Relaxed structures: amorphous P30Si27Zn25Ba18 oxide

A learned potential made each cell by melting and quenching, and DFT then relaxed it at 0 K.

A cell of the glass, with its volume free (Ba7O66P12Si10Zn9), relaxed in r2SCAN+rVV10:
104
Lattice="11.3353 0 0 0 11.3353 0 0 0 11.3353" pbc="T T T"
Si 9.171 1.095 0.145
P 1.431 9.436 0.137
O 5.521 9.95 0.117
O 5.976 2.063 0.242
O 2.16 8.122 0.491
O 2.027 2.285 0.747
O 4.648 7.618 0.718
O 0.015 9.338 0.73
O 8.129 0.054 0.783
O 2.235 10.581 0.815
O 9.642 4.499 1.002
Ba 7.61 6.216 1.254
Zn 6.248 0.542 1.432
O 9.92 1.991 1.362
O 1.086 4.382 1.621
Si 3.307 7.798 1.659
O 4.37 0.347 1.904
P 2.012 3.198 1.943
P 9.439 3.358 1.942
O 9.12 8.748 1.862
O 3.457 3.917 1.999
O 11.108 7.02 1.996
O 7.88 3.3 2.148
Si 10.688 8.52 2.082
O 5.51 5.28 2.188
Si 3.174 10.738 2.225
O 3.544 9.158 2.542
O 2.833 6.686 2.671
Zn 1.005 5.891 2.809
P 4.652 4.312 2.903
O 5.399 2.947 3.091
O 7.067 1.048 3.257
O 1.756 2.655 3.323
O 10.119 3.456 3.281
O 11.323 9.416 3.331
Si 6.975 2.621 3.391
O 2.108 11.15 3.353
Ba 8.723 10.629 3.572
O 6.284 7.665 3.709
O 8.326 6.166 4.018
Si 0.745 10.658 4.128
O 11.006 0.513 4.171
O 4.266 4.746 4.329
Zn 0.258 2.364 4.533
O 0.063 5.554 4.569
O 7.429 3.442 4.704
Zn 9.338 4.636 4.652
P 7.204 6.977 4.656
Ba 3.71 7.72 5.08
Zn 5.846 4.375 5.392
O 8.009 8.174 5.423
O 0.75 7.746 5.602
O 1.374 10.279 5.591
O 10.243 3.387 5.805
O 6.516 6.205 5.778
P 0.579 6.261 5.816
O 4.376 11.239 5.851
Zn 2.612 0.444 5.995
O 1.502 2.004 6.237
O 1.9 5.675 6.301
O 6.64 10.068 6.297
O 9.116 9.948 6.387
O 9.508 0.981 6.52
P 7.777 9.109 6.656
O 6.526 1.279 6.793
O 10.756 6.032 6.92
Si 9.761 2.528 7.032
Si 5.523 11.207 6.964
Zn 0.825 9.079 7.124
O 5.917 3.699 7.19
P 9.561 11.071 7.445
O 5.016 7.937 7.477
P 6.756 2.526 7.647
O 8.272 2.965 7.618
Si 1.31 2.298 7.826
O 2.612 8.465 7.818
O 10.985 10.735 7.8
O 7.786 8.432 7.953
O 10.951 2.477 8.148
Zn 2.254 5.378 8.199
O 10.802 8.15 8.31
P 10.716 6.642 8.449
P 3.853 7.863 8.432
O 1.992 3.555 8.537
Ba 6.749 6.013 8.546
O 5.155 11.039 8.462
O 8.568 11.143 8.537
O 1.811 1.006 8.672
O 3.696 6.406 8.907
O 6.397 2.269 9.104
O 0.608 6.041 9.134
O 9.441 6.153 9.083
Zn 0.424 0.074 9.532
O 4.212 8.657 9.799
O 1.348 9.729 10.02
Ba 3.942 0.855 10.383
Ba 8.843 9.326 10.44
O 6.542 7.814 10.534
O 8.496 2.296 10.611
Si 6.949 2.882 10.616
Ba 0.091 3.866 10.583
O 6.941 4.464 10.583
O 10.354 0.362 10.711
P 5.297 8.566 10.957

A cell of the glass, with its volume free (Ba7O61P10Si10Zn9), relaxed in r2SCAN+rVV10:
97
Lattice="11.2588 0 0 0 11.2588 0 0 0 11.2588" pbc="T T T"
O 0.31 10.604 0.032
Si 3.573 2.827 0.147
P 10.133 3.285 0.439
O 2.254 5.641 0.482
O 4.832 8.695 0.468
Si 6.447 9.044 0.732
O 2.519 1.776 0.751
O 9.266 7.115 0.877
O 8.829 2.565 0.963
Si 7.724 6.566 0.95
O 0.562 7.421 1.211
O 3.791 3.976 1.374
O 6.486 10.479 1.364
P 0.143 10.546 1.606
P 3.166 5.343 1.685
O 6.926 7.824 1.712
O 10.689 3.905 1.76
Si 10.37 7.756 1.836
O 10.295 9.405 1.839
Ba 4.004 11.15 1.884
O 7.574 5.331 1.98
O 4.135 6.403 1.977
O 10.763 0.562 2.09
O 1.456 10.227 2.248
Ba 8.096 0.68 2.541
Zn 8.86 4.084 2.518
O 2.139 5.155 2.88
O 5.727 1.676 3.14
O 10.168 7.219 3.35
Ba 5.861 6.28 3.859
Ba 0.251 2.112 4.074
O 8.417 3.297 4.199
O 4.95 9.907 4.259
P 5 2.142 4.37
O 4.73 3.663 4.364
O 3.61 1.396 4.46
P 2.1 5.468 4.455
O 1.024 6.552 4.619
O 9.618 0.105 4.683
O 10.223 4.974 4.844
Si 10.634 6.553 4.767
O 3.41 5.962 4.989
O 7.284 10.622 4.97
O 1.733 4.134 5.07
Si 8.736 4.412 5.359
P 5.979 9.722 5.385
O 7.772 5.703 5.475
O 6.51 8.312 5.479
Zn 3.73 11.031 5.526
O 5.707 1.82 5.719
P 8.708 10.808 5.717
Zn 3.61 3.973 5.898
O 10.102 7.337 6.045
Zn 8.09 7.417 6.43
O 9.031 9.543 6.433
O 0.566 1.311 6.583
Zn 7.23 2.473 6.597
O 5.35 10.338 6.622
O 8.43 0.673 6.784
O 8.748 3.596 6.763
O 2.52 11.01 6.971
Zn 10.755 8.639 7.412
P 1.213 0.331 7.546
O 3.579 3.451 7.642
O 0.405 5.353 7.727
O 1.231 7.755 7.798
O 0.257 10.441 7.939
O 7.367 7.703 8.246
Si 8.056 0.585 8.449
Ba 10.799 3.118 8.443
P 1.228 6.384 8.407
O 6.988 1.796 8.498
Ba 4.482 0.824 8.638
O 2.697 5.857 8.601
O 7.367 10.401 8.661
O 1.568 1.075 8.869
Si 3.637 4.508 8.864
O 5.122 5.031 9.138
Si 7.946 8.926 9.142
O 9.57 8.906 9.126
O 9.373 0.819 9.308
Zn 5.937 6.773 9.316
O 4.53 8.16 9.312
Zn 10.465 10.527 9.687
O 0.699 6.559 9.912
O 2.99 3.656 10.117
O 3.578 10.318 10.341
Ba 7.024 3.637 10.522
P 3.892 8.855 10.474
O 9.662 4.284 10.649
O 7.324 8.883 10.645
Zn 1.249 1.044 10.819
O 7.054 6.201 10.815
O 2.574 8.142 10.935
O 4.949 2.121 11.037
O 11.131 2.369 11.013
Si 1.486 6.996 11.247

A cell of the glass, with its volume free (Ba6O66P12Si10Zn10), relaxed in r2SCAN+rVV10:
104
Lattice="11.4336 0 0 0 11.4336 0 0 0 11.4336" pbc="T T T"
O 8.352 5.673 0.216
O 1.835 3.256 0.317
O 4.227 10.257 0.311
O 8.757 8.367 0.41
P 4.07 0.344 0.491
O 11.101 0.694 0.48
O 5.933 5.16 0.572
O 2.577 0.577 0.846
O 1.73 5.786 0.813
O 10.927 4.346 0.864
Si 1.086 4.305 1.22
Si 8.436 7.044 1.227
O 8.757 0.365 1.262
Ba 1.593 9.715 1.493
O 4.925 0.831 1.652
O 6.996 7.029 1.996
O 8.136 2.82 2.072
Zn 9.62 3.908 2.107
Si 5.874 5.807 2.112
Ba 6.327 9.943 2.077
O 4.409 6.459 2.206
O 9.641 6.7 2.263
Si 8.304 1.314 2.572
O 1.317 4.002 2.788
O 0.015 8.345 2.934
O 3.135 8.629 3.142
O 6.165 4.684 3.173
O 7.152 0.568 3.323
P 10.103 7.856 3.345
O 8.934 8.86 3.263
Si 3.556 7.146 3.43
O 9.681 1.309 3.559
O 2.31 6.158 3.834
O 9.637 4.456 3.945
Ba 5.068 1.96 4.105
Si 1.918 4.61 4.184
Zn 7.702 4.594 4.26
O 10.097 7.259 4.743
O 6.344 9.001 4.673
O 4.48 7.065 4.783
O 3.068 3.747 4.86
P 10.102 1.18 5.026
Zn 8.145 8.378 5.03
O 11.028 0.039 5.201
O 7.585 2.938 5.243
Si 10.55 4.18 5.231
O 0.598 4.802 5.151
O 7.419 6.305 5.267
O 3.775 0.174 5.448
O 10.717 2.543 5.423
Si 5.242 8.273 5.541
Ba 1.146 7.662 5.908
O 8.877 0.959 5.999
O 4.154 9.218 6.257
P 7.627 1.926 6.37
O 1.93 10.166 6.4
O 6.381 1.146 6.506
P 3.402 10.599 6.471
O 9.814 4.721 6.558
P 6.701 6.125 6.604
O 5.878 4.879 6.711
Zn 3.14 3.615 6.83
O 5.905 7.445 6.865
O 8.581 8.803 6.855
Zn 0.293 10.959 6.965
O 1.626 2.39 7.123
O 2.434 5.385 7.36
O 8.009 2.631 7.722
O 7.787 6.074 7.718
O 10.934 9.313 7.655
Si 9.356 5.614 7.802
O 10.197 7.023 7.753
P 9.67 8.53 7.842
O 3.789 10.919 7.928
O 11.219 0.944 8.096
O 4.398 2.936 8.198
Zn 6.205 3.559 8.156
O 2.558 7.715 8.205
P 0.852 2.032 8.371
P 2.851 6.275 8.517
Zn 3.847 1.181 8.741
Zn 9.578 2.712 8.992
O 0.061 3.157 9.044
O 4.206 6.008 9.122
O 9.494 4.807 9.166
O 9.076 8.592 9.268
O 1.897 1.48 9.401
Ba 4.787 8.805 9.569
O 1.831 5.81 9.759
O 6.851 4.336 9.923
O 6.656 6.906 10.315
O 4.429 1.126 10.637
O 9.165 1.669 10.566
Si 8.459 9.381 10.577
O 6.972 9.844 10.603
Ba 4.014 3.794 10.654
Zn 10.342 5.336 10.732
O 9.573 10.601 10.723
P 6.915 5.542 10.812
O 11.377 6.947 10.918
P 1.442 6.724 11.005
O 2.298 7.932 11.115
Zn 1.257 1.515 11.242
P 9.668 0.551 11.432

A cell of the glass, with its volume free (Ba7O61P10Si10Zn9), relaxed in r2SCAN+rVV10:
97
Lattice="11.2075 0 0 0 11.2075 0 0 0 11.2075" pbc="T T T"
O 2.692 4.971 0.027
Si 8.782 5.272 0.123
P 3.49 3.693 0.255
O 2.587 2.512 0.599
O 6.41 9.026 0.726
O 1.949 10.224 0.705
Zn 9.993 0.779 0.815
O 2.908 7.872 0.845
P 3.14 9.37 0.983
Zn 8.07 8.043 1.052
O 9.741 8.973 1.077
Zn 0.951 2.792 1.513
O 4.421 4.022 1.484
O 8.17 0.649 1.616
O 8.897 5.259 1.74
Ba 0.652 6.854 1.726
O 6.623 2.683 1.934
O 0.236 1.012 2.214
O 0.028 4.249 2.272
O 3.865 9.745 2.292
O 9.061 2.748 2.399
P 7.814 1.827 2.5
Si 5.334 3.428 2.682
Si 9.721 4.219 2.71
O 7.717 7.665 2.978
Ba 6.374 10.13 3.29
O 5.915 4.767 3.474
O 10.243 7.613 3.565
P 0.688 1.024 3.678
O 4.619 2.471 3.716
O 1.685 2.154 3.828
O 7.455 1.411 3.896
Zn 2.839 9.949 3.912
O 1.846 5.673 3.955
P 8.849 8.015 3.954
O 2.013 8.172 4.007
O 4.111 6.76 4.058
O 1.181 10.884 4.197
O 9.42 4.5 4.264
O 8.713 9.456 4.401
O 10.604 1.34 4.501
P 2.57 6.838 4.528
Si 5.129 5.606 4.635
Zn 3.092 2.85 5.008
O 4.218 10.283 5.216
O 8.671 7.178 5.322
O 6.153 6.507 5.537
O 4.404 4.547 5.61
Si 9.376 4.127 5.826
Ba 6.265 2.549 5.947
Ba 11.14 8.994 5.851
Si 10.18 1.324 6.089
O 9.042 2.54 6.102
O 2.617 6.938 6.072
O 3.841 1.434 6.212
Si 7.595 6.461 6.29
O 8.075 4.898 6.421
P 4.327 0.006 6.484
O 10.752 4.459 6.585
O 9.741 11.141 6.646
O 5.854 0.064 6.749
O 2.111 3.718 6.662
O 0.238 1.914 6.953
Zn 3.106 5.285 7.056
Si 0.661 3.463 7.252
Ba 4.723 8.147 7.602
O 3.564 10.587 7.638
O 7.44 7.176 7.698
O 10.7 7.267 8.219
O 0.983 9.291 8.302
O 4.19 5.772 8.519
Ba 7.916 10.972 8.467
O 6.826 3.441 8.606
O 0.611 3.63 8.883
Zn 8.835 7.358 8.993
P 0.661 7.957 8.959
O 9.254 3.133 9.09
Zn 5.26 4.423 9.081
O 1.882 7.067 9.087
O 6.045 9.575 9.449
Ba 1.855 0.294 9.646
P 7.8 3.003 9.703
O 8.991 9.111 9.702
Si 10.633 3.499 9.978
O 7.593 1.637 10.221
O 4.395 3.269 10.318
Zn 3.322 6.588 10.33
O 5.084 7.499 10.37
O 0.173 8.262 10.44
O 10.625 10.907 10.593
O 10.242 4.941 10.656
P 5.53 8.918 10.693
O 7.746 4.08 10.843
O 8.263 6.68 10.821
Si 10.153 9.376 10.79
O 4.2 9.772 11.031
O 10.912 2.401 11.094

A cell of the glass, with its volume free (Ba6O65P12Si10Zn9), relaxed in r2SCAN+rVV10:
102
Lattice="11.1926 0 0 0 11.1926 0 0 0 11.1926" pbc="T T T"
O 8.691 0.719 0.098
O 3.75 7.37 0.165
Si 7.545 1.871 0.268
P 4.708 0.566 0.571
O 8.081 9.385 0.604
O 6.179 1.099 0.727
O 4.704 10.237 0.778
O 9.633 5.822 0.859
O 10.543 10.198 0.941
P 0.757 10.973 0.874
Zn 7.858 4.945 1.004
Si 8.982 10.636 1.083
O 1.745 9.89 1.339
O 8.026 2.934 1.358
Si 4.218 7.039 1.636
O 3.859 1.145 1.691
O 4.129 5.376 1.763
O 0.734 0.912 1.868
O 5.682 7.7 1.932
Ba 10.878 3.238 1.953
Ba 0.349 7.842 2.44
Zn 3.149 10.722 2.439
O 5.535 3.505 2.578
O 8.757 11.137 2.593
O 7.519 5.383 2.765
O 3.207 7.578 2.821
P 4.47 4.453 3.002
O 6.512 10.078 3.112
Zn 7.217 2.844 3.215
Si 6.321 8.488 3.205
O 3.26 3.834 3.635
O 0.494 5.167 3.646
O 7.718 7.823 3.661
Si 7.65 11.036 3.802
Si 8.077 6.249 3.945
O 5.003 5.567 4.02
O 8.813 3.568 4.081
O 2.956 9.815 4.099
Si 3.617 8.376 4.206
O 7.145 1.256 4.283
O 9.661 6.333 4.309
O 5.221 8.295 4.403
O 10.731 9.494 4.361
O 10.781 2.137 4.605
P 10.934 5.565 4.876
O 8.333 10.142 5.034
P 9.708 3 5.179
O 4.244 1.197 5.391
Zn 3.642 3.069 5.442
Si 5.792 5.338 5.442
O 7.31 5.866 5.36
O 3.037 7.438 5.434
Ba 1.429 0.42 5.514
P 9.814 9.775 5.526
O 10.402 4.368 5.75
O 5.538 3.821 5.836
O 0.446 6.51 5.791
O 8.932 2.444 6.365
O 1.99 2.976 6.357
O 9.594 8.515 6.419
O 5.441 10.385 6.388
O 10.273 10.91 6.398
O 5.132 6.469 6.478
Zn 7.024 2.741 6.612
P 4.762 0.502 6.66
P 3.603 6.738 6.686
O 2.914 5.528 7.126
Zn 0.091 7.843 7.112
Ba 6.996 8.596 7.152
O 1.625 9.384 7.195
O 5.77 1.476 7.432
O 3.582 0.393 7.645
O 3.676 7.881 7.782
Si 1.609 2.778 7.898
O 0.956 1.305 8.096
O 7.385 4.084 8.068
P 2.297 8.643 8.33
O 0.496 3.955 8.453
Ba 9.675 0.872 8.658
O 1.366 7.49 8.683
Zn 4.564 2.169 8.868
O 2.815 2.931 8.953
O 8.478 9.762 9.114
Zn 2.341 0.355 9.268
O 2.908 9.481 9.435
O 5.3 3.877 9.485
P 6.826 3.958 9.454
O 10.297 5.611 9.613
P 11.039 4.192 9.855
Ba 3.052 5.345 9.852
O 6.336 8.468 9.864
O 7.3 2.494 9.974
O 10.053 3.134 10.226
O 8.725 7.368 10.244
Si 7.87 8.82 10.244
O 4.224 0.894 10.353
O 7.281 5.015 10.421
Zn 4.608 8.918 10.534
O 0.917 0.197 10.62
P 9.978 6.647 10.805
O 0.887 4.426 10.93
O 11.115 7.557 11.087

A cell of the glass, with its volume free (Ba7O61P10Si10Zn9), relaxed in r2SCAN+rVV10:
97
Lattice="11.1718 0 0 0 11.1718 0 0 0 11.1718" pbc="T T T"
P 3.322 1.984 0.097
O 6.34 2.022 0.173
O 6.331 10.616 0.237
O 1.809 2.132 0.318
Ba 10.435 3.041 0.317
O 6.62 7.044 0.343
P 7.096 0.739 0.373
O 1.39 7.528 0.352
O 3.721 0.589 0.494
O 2.866 5.428 0.831
P 8.079 6.66 0.848
O 1.292 9.911 0.795
O 9.076 7.779 0.868
O 3.554 8.731 0.855
O 4.052 3.068 1.009
P 2.089 8.66 1.208
Zn 1.619 0.525 1.505
O 10.745 0.704 1.802
Si 3.506 4.371 1.85
O 7.572 0.776 1.894
O 8.658 3.307 2.11
Zn 5.743 6.4 2.057
O 7.791 6.022 2.207
Ba 4.898 10.354 2.528
O 2.3 3.682 2.713
O 1.865 8.388 2.709
Si 8.077 2.064 2.833
O 4.581 5.098 2.762
O 2.69 0.578 3.103
O 9.476 10.115 3.06
P 10.286 0.296 3.197
O 5.587 7.948 3.247
O 11.139 3.839 3.518
O 9.266 1.32 3.76
O 6.857 2.4 3.838
P 1.386 3.898 3.967
O 8.149 8.08 4.01
Zn 1.033 9.332 4.132
O 0.239 0.035 4.162
Si 2.846 1.378 4.449
Ba 9.087 5.268 4.359
Si 6.601 7.819 4.48
Si 9.133 9.268 4.468
O 4.326 2.079 4.556
O 1.766 2.577 4.806
O 1.826 5.082 4.759
O 3.787 9.559 4.926
Si 5.873 1.984 5.039
O 10.525 8.725 5.043
O 6.437 6.368 5.163
Ba 3.691 6.629 5.337
O 6.145 0.431 5.418
O 8.397 10.287 5.493
O 6.266 8.927 5.658
O 2.736 0.473 5.824
O 1.667 9.308 6.044
P 3.029 10.084 6.12
O 6.098 3.062 6.223
Si 6.899 10.349 6.181
O 10.622 4.879 6.611
O 8.649 3.348 6.711
O 8.627 7.298 6.807
Zn 10.977 9.672 6.759
Zn 6.711 6.735 7.061
O 0.462 0.2 7.426
O 10.971 2.56 7.396
Si 7.13 3.491 7.418
P 9.987 3.827 7.425
O 3.619 10.025 7.488
Ba 2.48 2.689 7.594
O 3.596 4.893 7.571
O 9.215 0.871 7.695
O 6.733 10.501 7.761
O 7.054 5.004 7.91
O 9.507 9.373 8.021
P 10.631 1.106 8.11
O 5.057 7.033 8.108
P 9.026 7.908 8.152
O 6.854 2.476 8.633
Zn 7.655 0.684 8.748
Si 4.189 5.791 8.753
O 10.253 7.27 8.83
O 9.687 4.054 8.892
O 7.777 7.8 9.072
O 10.913 1.226 9.581
O 2.96 6.505 9.629
Ba 4.995 9.24 9.571
Zn 6.929 5.979 9.697
O 3.745 2.354 9.838
Zn 10.181 5.725 9.84
O 5.164 5.03 9.857
Zn 5.598 3.162 9.997
O 0.705 5.193 10.522
O 8.344 0.675 10.636
Ba 10.078 9.741 10.793
Si 1.967 6.112 10.859
O 8.533 5.567 10.959
